Relaxed structures: Nb6RhAu

One point defect at a time was put into Nb6RhAu: Nb-on-Rh antisite; Au vacancy; Rh-on-Au antisite. The perfect cell has 32 atoms. Its lattice was held, and the atoms relaxed.

Nb6RhAu (Pm-3), relaxed in PBEsol:
{"group": "Pm-3", "cell": {"a": 5.141}, "sites": [["Au", "1b", 0.5, 0.5, 0.5], ["Nb", "6g", 0, 0.2452, 0.5], ["Rh", "1a", 0, 0, 0]]}

Nb6RhAu (Pm-3), relaxed in r2SCAN+D3(BJ):
{"group": "Pm-3", "cell": {"a": 5.154}, "sites": [["Au", "1b", 0.5, 0.5, 0.5], ["Nb", "6g", 0, 0.2455, 0.5], ["Rh", "1a", 0, 0, 0]]}

A neutral Nb-on-Rh antisite in Nb6RhAu (Pm-3), 32-atom cell, relaxed in r2SCAN:
{"group": "Im-3", "cell": {"a": 10.362}, "sites": [["Au", "8c", 0.25, 0.25, 0.25], ["Nb", "2a", 0, 0, 0], ["Nb", "24g", 0, 0.1238, 0.2522], ["Nb", "24g", 0, 0.3779, 0.2525], ["Rh", "6b", 0, 0, 0.5]]}

A neutral Nb-on-Rh antisite in Nb6RhAu (Pm-3), 32-atom cell, relaxed in PBEsol:
{"group": "Im-3", "cell": {"a": 10.281}, "sites": [["Au", "8c", 0.25, 0.25, 0.25], ["Nb", "2a", 0, 0, 0], ["Nb", "24g", 0, 0.1236, 0.2524], ["Nb", "24g", 0, 0.3778, 0.2523], ["Rh", "6b", 0, 0, 0.5]]}

A neutral Nb-on-Rh antisite in Nb6RhAu (Pm-3), 32-atom cell, relaxed in r2SCAN+D3(BJ):
{"group": "Im-3", "cell": {"a": 10.309}, "sites": [["Au", "8c", 0.25, 0.25, 0.25], ["Nb", "2a", 0, 0, 0], ["Nb", "24g", 0, 0.1237, 0.2522], ["Nb", "24g", 0, 0.3779, 0.2524], ["Rh", "6b", 0, 0, 0.5]]}

A neutral Au vacancy in Nb6RhAu (Pm-3), 32-atom cell, relaxed in r2SCAN:
{"group": "Im-3", "cell": {"a": 10.362}, "sites": [["Au", "6b", 0, 0, 0.5], ["Nb", "24g", 0, 0.2451, 0.1266], ["Nb", "24g", 0, 0.2518, 0.3731], ["Rh", "8c", 0.25, 0.25, 0.25]]}

A neutral Au vacancy in Nb6RhAu (Pm-3), 32-atom cell, relaxed in PBEsol:
{"group": "Im-3", "cell": {"a": 10.281}, "sites": [["Au", "6b", 0, 0, 0.5], ["Nb", "24g", 0, 0.2453, 0.1266], ["Nb", "24g", 0, 0.2517, 0.3728], ["Rh", "8c", 0.25, 0.25, 0.25]]}

A neutral Au vacancy in Nb6RhAu (Pm-3), 32-atom cell, relaxed in r2SCAN+D3(BJ):
{"group": "Im-3", "cell": {"a": 10.309}, "sites": [["Au", "6b", 0, 0, 0.5], ["Nb", "24g", 0, 0.2447, 0.1265], ["Nb", "24g", 0, 0.2518, 0.373], ["Rh", "8c", 0.25, 0.25, 0.25]]}

A neutral Rh-on-Au antisite in Nb6RhAu (Pm-3), 32-atom cell, relaxed in r2SCAN:
{"group": "Im-3", "cell": {"a": 10.362}, "sites": [["Au", "6b", 0, 0, 0.5], ["Nb", "24g", 0, 0.2475, 0.1257], ["Nb", "24g", 0, 0.2498, 0.3727], ["Rh", "2a", 0, 0, 0], ["Rh", "8c", 0.25, 0.25, 0.25]]}

A neutral Rh-on-Au antisite in Nb6RhAu (Pm-3), 32-atom cell, relaxed in PBEsol:
{"group": "Im-3", "cell": {"a": 10.281}, "sites": [["Au", "6b", 0, 0, 0.5], ["Nb", "24g", 0, 0.2475, 0.1259], ["Nb", "24g", 0, 0.2499, 0.3726], ["Rh", "2a", 0, 0, 0], ["Rh", "8c", 0.25, 0.25, 0.25]]}

A neutral Rh-on-Au antisite in Nb6RhAu (Pm-3), 32-atom cell, relaxed in r2SCAN+D3(BJ):
{"group": "Im-3", "cell": {"a": 10.309}, "sites": [["Au", "6b", 0, 0, 0.5], ["Nb", "24g", 0, 0.2475, 0.1257], ["Nb", "24g", 0, 0.2498, 0.3726], ["Rh", "2a", 0, 0, 0], ["Rh", "8c", 0.25, 0.25, 0.25]]}
